Relaxed surfaces of Sc3RhC4 (C2/m)

Miller indices refer to the conventional cell with roughly a = 5.6 Å, b = 12.3 Å, c = 5.6 Å, beta = 106.1°. A slab's termination, or an adsorbate's site, needn't be the most stable one. Unless it was free, the lattice is the bulk crystal's, which may come from another functional.

A (110) slab (24 C, 6 Rh and 18 Sc atoms), relaxed in r2SCAN:
48
Lattice="5.6053 0 0 -0.7529 6.6938 0 0 0 29.2275" pbc="T T F"
C 1.983 0.603 7.798
Sc 4.118 0.112 8.159
C 0.744 0.993 8.155
Sc 2.445 2.702 8.394
Rh 5.21 2.797 8.582
C 3.971 4.544 8.684
Sc 0.553 5.375 8.754
C 2.797 4.877 9.368
C 3.803 1.552 9.868
Sc 0.53 1.145 10.591
C 2.813 1.999 10.762
Rh 1.491 3.758 10.772
Sc 4.323 3.825 10.978
C 0.362 5.637 11.099
Sc 2.584 6.445 11.227
C 4.807 5.971 11.884
C 0.384 2.741 12.389
Sc 2.594 2.238 13.073
C 4.822 3.084 13.169
Sc 0.875 4.871 13.318
Rh 3.692 4.945 13.483
C 3.155 0.014 13.583
Sc 5.399 0.878 13.672
C 2.024 0.365 14.373
C 2.411 3.831 14.854
Sc 4.641 3.318 15.555
C 1.279 4.182 15.645
Rh -0.01 5.946 15.745
Sc 2.807 6.019 15.909
C 5.218 1.112 16.059
Sc 1.84 1.958 16.155
C 4.051 1.455 16.838
C 4.48 4.919 17.343
Sc 1.098 4.445 18
C 3.32 5.253 18.129
Sc 0.112 0.371 18.25
Rh 2.944 0.438 18.455
C 1.621 2.197 18.465
Sc 3.905 3.051 18.637
C 0.631 2.644 19.359
C 0.885 6.013 19.86
Sc 3.129 5.515 20.473
C -0.289 6.346 20.543
Rh 4.83 1.399 20.646
Sc 1.99 1.494 20.834
C 3.69 3.203 21.072
Sc 0.316 4.085 21.069
C 2.452 3.593 21.43

A (010) slab (16 C, 4 Rh and 12 Sc atoms), relaxed in r2SCAN:
32
Lattice="5.6053 0 0 -1.5058 5.3999 0 0 0 25.6725" pbc="T T F"
Sc 2.803 0 7.568
Sc -0.753 2.7 7.569
C 5.06 0.439 8.122
C 2.621 2.295 8.121
C 1.479 3.105 8.121
C -0.961 4.961 8.122
Rh 3.731 1.223 9.773
Sc 0.951 1.407 9.775
Sc 3.148 3.993 9.775
Rh 0.368 4.177 9.773
C 5.052 0.452 11.354
C 2.635 2.287 11.35
C 1.464 3.113 11.35
C -0.953 4.948 11.354
Sc 2.803 0 12.097
Sc -0.753 2.7 12.084
Sc 0 0 13.588
Sc 2.05 2.7 13.575
C 2.217 0.413 14.322
C -0.2 2.248 14.319
C 4.299 3.152 14.319
C 1.882 4.987 14.322
Sc 3.901 1.293 15.897
Rh 1.121 1.477 15.9
Rh 2.978 3.923 15.9
Sc 0.198 4.107 15.897
C 2.232 0.405 17.552
C -0.208 2.261 17.551
C 4.307 3.139 17.551
C 1.868 4.994 17.552
Sc 0 0 18.103
Sc 2.05 2.7 18.104

A (061) slab (48 C, 12 Rh and 36 Sc atoms), relaxed in r2SCAN:
96
Lattice="5.6059 0 0 1.714 17.3172 0 0 0 28.7956" pbc="T T F"
Sc 6.667 15.946 7.64
C 3.36 15.933 8.117
C 4.462 16.726 8.072
Sc 3.064 13.559 8.561
C 6.431 14.138 8.913
Sc 1.167 0.865 9.071
Rh 3.954 0.652 9.161
C 5.265 13.399 9.21
Sc 5.083 11.077 9.49
C 2.819 11.69 9.853
C 5.083 2.239 10.103
Rh 1.917 15.78 10.051
C 0.72 2.762 10.157
C 1.729 10.869 10.168
Sc 4.769 15.559 10.15
Sc 1.495 8.587 10.457
Sc 2.831 2.822 10.772
C 4.883 9.176 10.837
C 2.548 0.625 10.937
C 3.726 8.434 11.108
Rh 4.15 13.001 11.126
Sc 1.327 13.181 11.051
C 3.266 17.002 11.261
Sc 3.564 6.166 11.395
Sc 4.888 0.455 11.762
C 1.288 6.696 11.81
C 6.448 15.318 11.926
Rh 5.994 10.753 11.988
Sc 5.627 3.595 12.117
C 5.768 5.937 12.12
Sc 3.212 10.572 12.056
C 5.255 14.579 12.205
C 3.348 4.189 12.698
Sc 3.032 15.225 12.737
C 2.833 12.854 12.86
C 2.23 3.391 13.024
Sc 5.395 8.193 13.003
Rh 2.609 8 13.055
Sc 2.058 0.982 13.165
C 1.706 12.031 13.178
C 5.419 1.694 13.646
Sc 5.067 12.72 13.719
C 4.888 10.33 13.839
Rh 4.477 5.719 13.908
C 4.319 0.828 13.986
Sc 1.672 5.537 13.99
C 3.718 9.559 14.138
Sc 5.825 15.784 14.127
Sc 1.494 10.2 14.669
C 3.602 16.424 14.658
Sc 3.934 3.128 14.806
C 1.287 7.838 14.81
Rh 1.128 2.947 14.888
C 2.431 15.653 14.956
C 5.793 6.972 15.149
Sc 2.253 13.263 15.077
Sc 3.548 7.683 15.631
C 5.614 13.953 15.618
Rh 2.997 0.666 15.74
Sc 0.211 0.473 15.792
C 3.376 5.274 15.772
C 4.487 13.129 15.936
C 2.258 4.477 16.098
Sc 4.288 10.759 16.058
C 2.065 11.404 16.591
C 5.444 2.729 16.676
Sc 5.584 5.071 16.678
Sc 4.108 15.411 16.74
Rh 6.932 15.231 16.808
C 6.477 10.665 16.87
C 4.318 1.97 16.986
Sc 6.324 8.211 17.034
Sc 2.042 2.5 17.401
C 4.054 8.981 17.534
C 1.88 0.232 17.687
Sc 5.993 12.802 17.745
Rh 3.17 12.982 17.67
C 3.058 8.041 17.859
Sc 2.775 5.844 18.023
C 2.437 16.807 17.959
Sc 4.11 0.079 18.338
C 4.886 5.904 18.639
Sc 2.551 10.425 18.646
C 5.591 15.114 18.628
C 6.129 6.427 18.692
Rh 5.402 10.203 18.745
C 4.501 14.293 18.942
Sc 2.237 14.907 19.306
Rh 1.652 8.014 19.635
C 2.055 12.584 19.586
Sc 4.439 7.801 19.725
C 6.495 11.845 19.883
Sc 4.256 12.424 20.235
C 2.857 9.257 20.723
C 3.96 10.05 20.679
Sc 6.259 10.037 21.156

A (150) slab (40 C, 10 Rh and 30 Sc atoms), relaxed in r2SCAN:
80
Lattice="5.6053 0 0 1.8407 14.8242 0 0 0 28.0567" pbc="T T F"
Sc 4.734 13.421 7.653
C 2.534 12.612 8.031
C 7.033 13.396 8.129
Sc 4.9 0.91 8.727
Sc 6.558 11.1 8.943
C 2.661 0.314 9.044
Rh 3.739 11.302 9.042
C 1.493 1.03 9.388
Sc 1.305 3.329 9.822
C 6.114 9.139 9.9
C 4.87 9.661 9.883
Rh 5.593 13.43 10.073
C 4.659 2.676 10.153
Sc 2.838 13.638 10.187
C 3.555 3.457 10.517
Sc 2.621 9.036 10.513
C 2.332 11.216 10.825
Sc 3.365 5.675 10.927
Sc 3.163 1.126 11.245
C 6.942 12.131 11.207
Rh 0.383 1.297 11.326
C 1.109 5.15 11.295
C 5.552 5.84 11.642
Sc 4.67 11.33 11.653
Sc 5.426 8.18 11.804
C 4.517 13.765 11.965
Rh 2.223 3.492 12.344
C 3.121 7.526 12.339
C 3.327 14.498 12.297
Sc 5.058 3.645 12.43
C 2.048 8.355 12.729
Sc 6.706 13.812 12.79
Sc 1.84 10.709 13.031
C 4.669 1.339 13.074
C 3.546 2.143 13.446
Sc 1.619 6.021 13.491
Rh 4.456 6.167 13.541
C 5.229 10.02 13.477
C 4.063 10.787 13.835
Sc 1.294 1.433 13.938
Sc 3.893 13.175 14.119
C 1.124 3.821 14.222
Rh 6.336 8.441 14.516
C 5.564 4.588 14.579
Sc 3.568 8.587 14.566
C 1.641 12.465 14.61
Sc 3.348 3.899 15.026
C 6.124 13.268 14.982
Sc 4.086 0.796 15.266
C 3.139 6.253 15.327
Sc 5.735 10.962 15.626
C 2.066 7.082 15.717
Rh 2.964 11.116 15.713
C 1.86 0.11 15.76
C 0.67 0.843 16.091
Sc 5.367 6.428 16.253
Sc 0.517 3.278 16.404
C 5.241 8.768 16.414
Rh 4.805 13.31 16.73
C 3.85 2.477 16.85
C 4.078 9.458 16.762
Sc 2.024 13.482 16.812
Sc 1.822 8.933 17.129
C 2.855 3.392 17.231
Sc 2.566 5.572 17.544
C 1.632 11.151 17.539
Sc 2.35 0.97 17.869
C 6.134 11.932 17.903
Rh 5.2 1.177 17.983
C 5.923 4.946 18.174
C 4.678 5.469 18.157
Sc 3.882 11.279 18.235
C 3.694 13.578 18.669
Rh 1.449 3.305 19.015
C 2.526 14.293 19.012
Sc 4.235 3.507 19.114
Sc 5.893 13.698 19.329
C 3.759 1.212 19.928
C 2.654 1.995 20.026
Sc 0.453 1.187 20.404

A (11-2) slab (32 C, 8 Rh and 24 Sc atoms), relaxed in r2SCAN:
64
Lattice="6.736 0 0 2.6972 10.3464 0 0 0 26.1464" pbc="T T F"
C 1.808 6.049 8.056
Sc 6.489 5.205 8.216
C 4.3 10.191 8.248
Sc 3.085 7.775 8.389
Sc 3.578 0.643 8.549
Rh 5.081 2.916 8.535
C 3.079 10.12 8.624
C 5.01 6.621 8.971
C 8.244 6.128 9.386
Sc 0.631 2.01 9.477
Sc 3.64 4.931 9.521
C 2.905 2.467 9.55
Rh 8.303 10.032 9.782
Sc 6.695 7.805 9.893
C 4.47 7.307 10.099
C 5.786 3.871 10.162
C 2.383 3.166 10.618
C 6.426 10.072 10.788
Sc 4.213 9.48 10.861
Rh 2.505 7.149 11.086
Sc 4.529 1.977 11.162
Sc 7.584 4.842 11.21
C 6.647 0.924 11.443
C 5.254 4.251 11.382
C 3.245 0.152 12.055
C 7.276 7.087 12.091
Sc 5.037 6.509 12.236
Rh 3.313 4.313 12.307
Sc 8.075 9.353 12.398
Sc 1.693 1.877 12.559
C 6.203 1.276 12.743
C 3.435 8.241 12.776
C 1.351 4.122 13.403
C 6.816 7.502 13.371
Sc 5.861 3.52 13.587
Sc 2.175 6.391 13.749
Rh 4.24 1.085 13.84
Sc 5.214 9.234 13.91
C 4.309 5.245 14.091
C 2.975 8.657 14.055
C 7.642 4.474 14.703
C 2.3 1.146 14.765
Sc 6.706 0.555 14.936
Sc 3.025 3.42 14.985
Rh 7.746 8.595 15.06
Sc 6.038 6.263 15.285
C 3.825 5.671 15.358
C 5.171 2.231 15.528
C 1.768 1.526 15.984
C 5.781 8.437 16.047
Sc 3.556 7.939 16.253
Rh 1.947 5.712 16.364
Sc 3.914 0.466 16.625
C 4.649 2.93 16.596
Sc 6.923 3.387 16.669
C 8.743 9.615 16.76
C 5.241 9.123 17.176
C 7.171 5.623 17.523
Rh 2.473 2.482 17.612
Sc 3.975 4.754 17.598
Sc 7.166 7.969 17.758
Sc 1.064 0.192 17.93
C 5.951 5.552 17.898
C 8.443 9.695 18.09

A (041) slab (32 C, 8 Rh and 24 Sc atoms), relaxed in r2SCAN:
64
Lattice="5.6059 0 0 0.2083 12.4147 0 0 0 26.934" pbc="T T F"
Sc 5.147 11.821 7.664
C 2.737 0.227 7.974
C 1.842 11.868 8.145
Sc 1.159 1.818 8.737
Rh 3.947 1.626 8.858
Sc 1.532 9.615 8.954
C 4.909 10.249 9.22
C 5.076 3.335 9.542
C 0.713 3.859 9.512
C 3.734 9.573 9.61
Sc 2.823 4.006 10.115
Rh 0.398 12.019 10.082
Sc 3.586 7.377 10.223
Sc 3.247 11.821 10.217
C 2.534 1.868 10.619
C 1.302 7.973 10.55
C 0.179 7.265 10.974
C 1.534 0.992 11.087
Sc 5.625 4.967 11.331
Sc 4.872 1.824 11.461
Sc 5.413 9.629 11.5
Rh 2.624 9.443 11.59
C 3.348 5.64 11.81
C 4.927 11.852 12.005
C 2.226 4.905 12.254
C 3.737 11.154 12.402
Sc 2.043 2.557 12.758
Rh 4.484 7.338 12.769
Sc 1.511 11.868 12.828
Sc 1.681 7.162 12.879
C 5.409 3.331 13.133
C 1.311 9.545 13.344
C 4.295 2.543 13.59
C 0.197 8.757 13.801
Sc 4.095 0.22 14.106
Sc 3.925 4.926 14.055
Rh 1.122 4.75 14.165
Sc 3.563 9.531 14.176
C 1.869 0.934 14.532
C 3.38 7.183 14.68
C 0.679 0.236 14.929
C 2.258 6.448 15.124
Rh 2.982 2.645 15.344
Sc 0.193 2.459 15.434
Sc 0.734 10.265 15.473
Sc 5.586 7.121 15.603
C 4.072 11.097 15.847
C 5.427 4.823 15.96
C 3.072 10.22 16.315
C 4.304 4.115 16.384
Sc 2.359 0.267 16.717
Sc 2.02 4.711 16.711
Sc 2.783 8.082 16.819
Rh 5.207 0.069 16.852
C 1.872 2.516 17.324
C 4.893 8.229 17.422
C 0.53 8.753 17.392
C 0.697 1.839 17.714
Sc 4.074 2.474 17.98
Rh 1.659 10.462 18.076
Sc 4.447 10.271 18.197
C 3.764 0.22 18.789
C 2.868 11.861 18.96
Sc 0.459 0.267 19.27

A (130) slab (32 C, 8 Rh and 24 Sc atoms), relaxed in r2SCAN:
64
Lattice="5.6053 0 0 -2.2587 10.155 0 0 0 28.3779" pbc="T T F"
Sc 0.618 7.911 7.669
C 4.032 7.034 7.87
C 2.919 7.769 8.118
Sc 2.446 5.381 8.442
Rh -0.362 5.556 8.586
C 2.012 3.27 8.947
C 0.769 3.788 9.061
Sc 2.645 9.861 9.195
C 0.38 9.283 9.408
Sc 4.124 3.049 9.529
C -0.801 9.861 9.906
Rh 1.482 7.402 10.056
Sc -1.264 7.556 10.213
C 3.829 5.093 10.326
Sc 1.329 1.949 10.598
C 2.831 5.903 10.892
C 4.624 1.192 10.96
Sc 0.562 5.028 11.158
C 3.555 1.923 11.536
Sc 0.881 9.638 11.719
Rh -1.902 9.772 11.816
C 0.411 7.349 11.983
Sc 3.345 4.141 12.378
C -0.784 7.988 12.461
C 1.124 3.371 12.663
Sc 2.605 7.222 12.792
C -0.039 4.045 13.182
Rh 2.237 1.598 13.284
Sc 5.07 1.743 13.383
C 2.408 9.485 13.555
Sc -0.206 6.307 13.965
C 3.535 0.019 14.068
C 3.159 5.513 14.31
Sc -0.965 9.38 14.413
C 2.026 6.202 14.822
Sc 1.623 3.789 14.995
Rh 4.456 3.934 15.094
C 1.126 1.487 15.196
Sc 1.829 8.465 15.585
C -0.036 2.161 15.715
C -0.387 7.699 15.917
Sc 3.348 1.391 15.999
C -1.582 8.338 16.395
Rh 0.731 5.915 16.561
Sc 3.553 6.049 16.659
C 3.138 3.609 16.842
Sc 0.526 0.504 17.22
C 2.069 4.34 17.417
C 1.604 9.784 17.486
Sc -0.241 3.583 17.78
C 2.864 0.439 18.051
Sc 0.093 8.131 18.164
Rh 2.953 8.285 18.322
C -0.37 5.826 18.472
Sc 2.569 2.483 18.848
C 4.054 6.404 18.97
Sc 1.79 5.826 19.183
C 0.319 1.744 19.317
C 4.681 2.262 19.431
Rh -0.809 10.131 19.792
Sc 4.247 0.152 19.936
C 1.516 7.918 20.26
C 0.403 8.653 20.507
Sc 3.817 7.776 20.709

A (111) slab (32 C, 8 Rh and 24 Sc atoms), relaxed in r2SCAN:
64
Lattice="6.736 0 0 2.9592 8.4243 0 0 0 27.9655" pbc="T T F"
Sc 6.505 2.466 7.68
Sc 2.729 3.776 8.228
Sc 4.238 7.962 8.177
C 4.464 2.417 8.76
C 4.928 3.75 8.766
C 6.015 6.62 8.761
C 6.427 7.905 8.786
Rh 5.419 0.422 9.031
Rh 6.906 4.71 9.1
C 0.718 1.348 9.372
C 2.106 5.626 9.436
C 2.574 6.935 9.425
C 1.154 2.745 9.517
Sc 2.931 1.322 10.06
Sc 4.414 5.555 10.068
Sc 5.798 2.652 10.723
Sc 7.271 6.951 10.753
Sc 1.864 4.072 11.333
Sc 3.345 8.283 11.328
C 3.675 2.688 11.933
C 4.148 4.029 11.924
C 5.131 6.903 11.947
C 5.61 8.25 11.933
Rh 6.089 4.95 12.282
Rh 4.582 0.763 12.419
C 6.538 1.672 12.755
C 7.009 3.029 12.774
C 8.024 5.879 12.778
C 8.506 7.237 12.768
Sc 2.065 1.643 13.354
Sc 3.549 5.848 13.359
Sc 4.929 3.051 13.996
Sc 6.384 7.169 13.969
Sc 6.289 0.152 14.611
Sc 7.763 4.372 14.606
C 1.815 0.123 15.21
C 2.807 2.983 15.197
C 3.289 4.34 15.187
C 4.304 7.19 15.191
Rh 3.772 1.032 15.546
Rh 5.223 5.27 15.683
C 5.703 1.97 16.033
C 6.182 3.317 16.018
C 7.165 6.191 16.041
C 7.638 7.532 16.032
Sc 1.231 1.937 16.637
Sc 2.713 6.148 16.632
Sc 4.041 3.269 17.213
Sc 5.514 7.567 17.242
Sc 5.422 0.474 17.905
Sc 6.899 4.664 17.898
C 3.423 7.474 18.449
C 2.002 3.285 18.541
C 2.471 4.593 18.529
C 0.9 0.447 18.594
Rh 2.935 1.373 18.935
Rh 4.407 5.51 18.866
C 4.885 2.315 19.179
C 5.298 3.6 19.205
C 6.384 6.47 19.2
C 6.849 7.803 19.206
Sc 8.584 6.444 19.738
Sc 7.075 2.258 19.789
Sc 4.808 7.754 20.286

A (021) slab (24 C, 6 Rh and 18 Sc atoms), relaxed in r2SCAN:
48
Lattice="5.6059 0 0 -1.2973 8.1651 0 0 0 26.0737" pbc="T T F"
Sc 4.924 1.204 7.576
C 2.699 2.004 7.702
Sc 1.139 3.763 7.918
C 0.706 5.919 8.015
C 1.567 1.378 8.089
Rh 3.931 3.594 8.106
C -0.542 5.437 8.23
Sc 2.815 6.22 8.552
Sc 0.02 7.494 9.404
C 4.637 0.138 9.581
C 2.516 4.35 9.708
Rh 0.163 2.042 9.877
Sc 3.005 1.881 10.078
C 2.224 7.728 10.269
C 1.509 3.667 10.423
Sc 4.864 4.57 10.518
Sc 2.039 5.682 11.525
C -0.199 6.533 11.639
C 4.713 2.467 11.773
Sc 5.197 0.173 11.954
Rh 2.395 0.056 12.109
C 4.288 5.944 12.313
C 3.531 1.93 12.369
Sc 1.297 2.751 12.55
Sc 4.101 3.893 13.524
C 1.867 4.714 13.704
C 1.109 0.7 13.76
Rh 3.003 6.588 13.965
Sc 0.2 6.471 14.12
C 0.684 4.177 14.301
C -0.01 0.111 14.434
Sc 3.359 0.962 14.549
Sc 0.534 2.074 15.556
C 3.888 2.977 15.65
C 1.876 7.081 15.805
Sc 2.393 4.763 15.995
Rh -0.371 4.602 16.197
C 2.881 2.294 16.366
C 0.761 6.506 16.493
Sc 4.081 7.315 16.67
Sc 2.582 0.424 17.522
C 0.334 1.207 17.843
Rh 1.466 3.049 17.968
C 3.831 5.266 17.984
C 4.692 0.725 18.059
Sc 4.259 2.881 18.156
C 2.699 4.64 18.372
Sc 0.474 5.44 18.498
